Relaxed structures: P63/mmc V2AlC(0001) on Fm-3m CdF2(111)

7 cells of V2AlC(0001) on 4 of CdF2(111), with [1-540] along [10-1]; the film is strained by −0.2% and −0.2% in the plane and +0.1% along its normal. The learned potential PET-MAD placed the film on the substrate, for up to three pairs of terminations. DFT then relaxed up to 6 Å on each side of the interface, with the rest of the substrate held and the rest of the film rigid, and the same atoms of each slab alone.

The interface (14 Al, 14 C, 24 Cd, 48 F and 28 V atoms), relaxed in r2SCAN+rVV10:
128
Lattice="7.6063 0 0 -3.8031 6.5872 0 0 0 43.2" pbc="T T F"
F 0.002 0.004 6.602
F 3.805 0.004 6.602
F -1.9 3.297 6.602
F 1.903 3.297 6.602
Cd 1.905 1.1 7.38
Cd 5.708 1.1 7.38
Cd 0.004 4.394 7.38
Cd 3.807 4.394 7.38
F 0.002 2.197 8.176
F 3.805 2.197 8.176
F -1.899 5.491 8.176
F 1.904 5.491 8.176
F 1.903 1.099 9.719
F 5.706 1.099 9.719
F 0.001 4.393 9.719
F 3.804 4.393 9.719
Cd 0.001 2.196 10.482
Cd 3.804 2.196 10.482
Cd -1.901 5.489 10.482
Cd 1.902 5.489 10.482
F 0 0 11.265
F 3.803 0 11.265
F -1.902 3.293 11.265
F 1.901 3.293 11.265
F 0 2.196 12.804
F 3.803 2.196 12.804
F -1.902 5.489 12.804
F 1.902 5.489 12.804
Cd 0 0 13.58
Cd 3.803 0 13.58
Cd -1.902 3.294 13.58
Cd 1.902 3.294 13.58
F 1.902 1.098 14.356
F 5.705 1.098 14.356
F 0 4.391 14.356
F 3.803 4.391 14.356
F 0 0 15.909
F 3.803 0 15.909
F -1.902 3.294 15.909
F 1.902 3.294 15.909
Cd 1.902 1.098 16.685
Cd 5.705 1.098 16.685
Cd 0 4.391 16.685
Cd 3.803 4.391 16.685
F 0 2.196 17.462
F 3.803 2.196 17.462
F -1.902 5.489 17.462
F 1.902 5.489 17.462
F 5.816 1.016 19.014
F -0.072 4.408 18.968
F 1.723 0.974 19.07
F 3.812 4.573 19.056
Cd 1.77 5.547 19.735
Cd -0.04 2.222 19.793
Cd 3.741 2.205 19.752
Cd -1.837 5.394 19.838
F 1.865 3.373 20.192
F 5.641 3.057 20.537
F 3.721 0.132 20.593
F -2.93 5.345 21.741
F 0.742 1.569 21.86
F 2.029 5.783 21.943
F 3.53 2.533 22.047
F -0.372 4.35 21.966
Cd 1.609 3.608 22.406
Cd 5.405 3.581 23.054
Cd 1.884 0.07 23.175
Cd 4.697 0.674 23.186
F -0.085 1.778 24.414
F 2.474 2.81 24.422
F 0.517 4.508 24.412
F 3.095 5.518 24.401
V 4.269 2.406 25.628
V -0.813 3.388 25.625
V -0.294 6.173 25.6
V 6.363 0.493 25.709
V 1.438 1.426 25.737
V -2.882 5.207 25.722
V 2.051 4.297 25.774
C 3.115 1.16 26.736
C 1.405 5.875 26.743
C 0.363 0.175 26.818
C 5.817 2.076 26.779
C 0.883 3.034 26.768
C 3.681 3.935 26.797
C -1.26 4.929 26.806
V 4.712 0.828 27.854
V -0.18 1.786 27.878
V 2.542 2.704 27.867
V 5.274 3.64 27.884
V 0.381 4.604 27.87
V 3.069 5.524 27.9
V -1.793 6.484 27.879
Al 6.347 0.515 30.053
Al 1.458 1.456 30.053
Al 4.174 2.397 30.053
Al -0.716 3.338 30.053
Al 2.001 4.279 30.053
Al -2.889 5.22 30.053
Al -0.172 6.161 30.053
V 4.717 0.83 32.202
V -0.173 1.771 32.202
V 2.544 2.712 32.202
V 5.26 3.653 32.202
V 0.371 4.594 32.202
V 3.087 5.535 32.202
V -1.803 6.476 32.202
C 0.371 0.203 33.336
C 3.087 1.144 33.336
C 5.804 2.085 33.336
C 0.914 3.026 33.336
C 3.631 3.967 33.336
C -1.259 4.908 33.336
C 1.457 5.849 33.336
V 6.349 0.515 34.461
V 1.459 1.456 34.461
V 4.176 2.397 34.461
V -0.714 3.338 34.461
V 2.002 4.279 34.461
V -2.887 5.22 34.461
V -0.171 6.161 34.461
Al 4.724 0.831 36.667
Al -0.166 1.772 36.667
Al 2.55 2.713 36.667
Al 5.267 3.655 36.667
Al 0.377 4.596 36.667
Al 3.094 5.537 36.667
Al -1.796 6.478 36.667

The strained slab of P63/mmc V2AlC(0001) alone (14 Al, 14 C and 28 V atoms), relaxed in r2SCAN+rVV10:
56
Lattice="7.6063 0 0 -3.8031 6.5872 0 0 0 24" pbc="T T F"
V 6.275 0.5 6.509
V 1.385 1.442 6.51
V 4.102 2.383 6.51
V -0.788 3.324 6.51
V 1.928 4.265 6.51
V -2.961 5.206 6.509
V -0.245 6.147 6.51
C 0.3 0.187 7.553
C 3.017 1.128 7.554
C 5.734 2.069 7.553
C 0.844 3.01 7.554
C 3.56 3.951 7.553
C -1.33 4.892 7.553
C 1.387 5.833 7.553
V 4.648 0.814 8.706
V -0.241 1.755 8.706
V 2.475 2.696 8.706
V 5.192 3.637 8.706
V 0.302 4.578 8.706
V 3.018 5.519 8.706
V -1.871 6.46 8.706
Al 6.277 0.501 10.872
Al 1.387 1.442 10.872
Al 4.104 2.383 10.872
Al -0.786 3.324 10.872
Al 1.931 4.265 10.872
Al -2.959 5.206 10.872
Al -0.242 6.147 10.872
V 4.647 0.816 13.021
V -0.243 1.757 13.021
V 2.474 2.698 13.021
V 5.19 3.639 13.021
V 0.3 4.58 13.021
V 3.017 5.521 13.021
V -1.873 6.462 13.021
C 0.301 0.189 14.156
C 3.017 1.13 14.156
C 5.734 2.071 14.156
C 0.844 3.012 14.156
C 3.56 3.953 14.156
C -1.329 4.894 14.156
C 1.387 5.835 14.156
V 6.279 0.501 15.28
V 1.389 1.442 15.28
V 4.105 2.383 15.28
V -0.784 3.324 15.28
V 1.932 4.265 15.28
V -2.958 5.206 15.28
V -0.241 6.147 15.28
Al 4.653 0.817 17.487
Al -0.236 1.758 17.487
Al 2.48 2.699 17.487
Al 5.197 3.64 17.487
Al 0.307 4.581 17.487
Al 3.023 5.522 17.487
Al -1.866 6.463 17.487

The interface (14 Al, 14 C, 24 Cd, 48 F and 28 V atoms), relaxed in r2SCAN+rVV10:
128
Lattice="7.6063 0 0 -3.8031 6.5872 0 0 0 44.8" pbc="T T F"
F 0.002 0.004 7.295
F 3.805 0.004 7.295
F -1.9 3.297 7.295
F 1.903 3.297 7.295
Cd 1.905 1.1 8.073
Cd 5.708 1.1 8.073
Cd 0.004 4.394 8.073
Cd 3.807 4.394 8.073
F 0.002 2.197 8.869
F 3.805 2.197 8.869
F -1.899 5.491 8.869
F 1.904 5.491 8.869
F 1.903 1.099 10.412
F 5.706 1.099 10.412
F 0.001 4.393 10.412
F 3.804 4.393 10.412
Cd 0.001 2.196 11.175
Cd 3.804 2.196 11.175
Cd -1.901 5.489 11.175
Cd 1.902 5.489 11.175
F 0 0 11.958
F 3.803 0 11.958
F -1.902 3.293 11.958
F 1.901 3.293 11.958
F 0 2.196 13.497
F 3.803 2.196 13.497
F -1.902 5.489 13.497
F 1.902 5.489 13.497
Cd 0 0 14.273
Cd 3.803 0 14.273
Cd -1.902 3.294 14.273
Cd 1.902 3.294 14.273
F 1.902 1.098 15.05
F 5.705 1.098 15.05
F 0 4.391 15.05
F 3.803 4.391 15.05
F 0 0 16.602
F 3.803 0 16.602
F -1.902 3.294 16.602
F 1.902 3.294 16.602
Cd 1.902 1.098 17.378
Cd 5.705 1.098 17.378
Cd 0 4.391 17.378
Cd 3.803 4.391 17.378
F 0 2.196 18.155
F 3.803 2.196 18.155
F -1.902 5.489 18.155
F 1.902 5.489 18.155
F 1.938 1.077 19.7
F 5.677 1.07 19.745
F 0.013 4.443 19.725
F 3.802 4.393 19.732
Cd 0.002 2.14 20.411
Cd 3.81 2.165 20.454
Cd -1.9 5.538 20.481
Cd 1.914 5.503 20.497
F 1.873 3.249 21.154
F -1.859 3.346 21.156
F -3.763 6.577 21.32
F -0.039 6.554 21.487
F -0.024 2.162 22.763
F 3.855 2.31 22.771
F 1.996 5.385 22.832
F -1.995 5.527 23.125
Cd -1.807 3.383 23.343
Cd 1.876 3.221 23.354
Cd 0.128 6.527 23.878
Cd 7.507 0.039 23.955
F 0.061 3.489 24.932
F 2.208 1.653 24.951
F 2.994 4.224 25.022
F 4.989 2.385 25.06
Al 7.171 0.547 26.641
Al 0.601 6.222 26.61
Al 2.224 1.521 26.71
Al 0.05 3.45 26.704
Al 4.951 2.463 26.785
Al 2.828 4.373 26.758
Al -2.099 5.348 26.779
V 5.507 0.887 28.745
V 0.601 1.84 28.733
V 3.322 2.783 28.746
V 1.14 4.679 28.738
V -1.565 3.735 28.767
V 3.87 5.615 28.794
V -1.012 6.558 28.777
C 1.158 0.284 29.899
C 3.881 1.223 29.89
C -1.017 2.154 29.881
C 1.692 3.1 29.87
C 4.412 4.037 29.897
C -0.474 4.985 29.898
C 2.236 5.918 29.897
V 7.132 0.595 31.018
V 2.244 1.538 31.014
V 4.962 2.472 31.014
V 0.072 3.41 31.01
V 2.781 4.347 31.014
V -2.101 5.296 31.026
V 0.617 6.238 31.019
Al 5.502 0.904 33.161
Al 0.612 1.845 33.161
Al 3.329 2.786 33.161
Al -1.561 3.727 33.161
Al 1.156 4.668 33.161
Al 3.872 5.609 33.161
Al -1.018 6.55 33.161
V 7.133 0.591 35.313
V 2.244 1.532 35.313
V 4.96 2.473 35.313
V 0.07 3.414 35.313
V 2.787 4.355 35.313
V -2.103 5.296 35.313
V 0.614 6.237 35.313
C 1.155 0.277 36.451
C 3.871 1.218 36.451
C -1.019 2.159 36.451
C 1.698 3.1 36.451
C 4.414 4.041 36.451
C -0.475 4.982 36.451
C 2.241 5.923 36.451
V 5.499 0.903 37.519
V 0.609 1.844 37.519
V 3.326 2.785 37.519
V -1.564 3.726 37.519
V 1.153 4.667 37.519
V 3.869 5.608 37.519
V -1.021 6.549 37.519

The strained slab of P63/mmc V2AlC(0001) alone (14 Al, 14 C and 28 V atoms), relaxed in r2SCAN+rVV10:
56
Lattice="7.6063 0 0 -3.8031 6.5872 0 0 0 24" pbc="T T F"
Al 7.145 0.589 6.583
Al 2.256 1.53 6.583
Al 4.972 2.471 6.583
Al 0.082 3.412 6.583
Al 2.799 4.353 6.583
Al -2.091 5.294 6.583
Al 0.626 6.235 6.583
V 5.512 0.903 8.728
V 0.622 1.844 8.728
V 3.339 2.785 8.728
V -1.551 3.726 8.728
V 1.166 4.667 8.728
V 3.882 5.608 8.728
V -1.008 6.549 8.728
C 1.167 0.276 9.854
C 3.884 1.217 9.854
C -1.006 2.158 9.854
C 1.711 3.099 9.855
C 4.427 4.04 9.854
C -0.463 4.981 9.855
C 2.254 5.922 9.854
V 7.145 0.589 10.983
V 2.255 1.53 10.983
V 4.972 2.471 10.983
V 0.082 3.412 10.983
V 2.799 4.353 10.983
V -2.091 5.294 10.983
V 0.625 6.235 10.983
Al 5.514 0.903 13.127
Al 0.624 1.844 13.127
Al 3.341 2.785 13.127
Al -1.549 3.726 13.127
Al 1.167 4.667 13.127
Al 3.884 5.608 13.127
Al -1.006 6.549 13.127
V 7.145 0.589 15.28
V 2.255 1.53 15.28
V 4.972 2.471 15.28
V 0.082 3.412 15.28
V 2.799 4.353 15.28
V -2.091 5.294 15.28
V 0.625 6.235 15.28
C 1.166 0.276 16.418
C 3.883 1.217 16.418
C -1.007 2.158 16.418
C 1.71 3.099 16.418
C 4.426 4.04 16.418
C -0.464 4.981 16.418
C 2.253 5.922 16.418
V 5.511 0.901 17.485
V 0.621 1.842 17.485
V 3.338 2.783 17.485
V -1.552 3.724 17.485
V 1.164 4.665 17.485
V 3.881 5.606 17.485
V -1.009 6.548 17.485
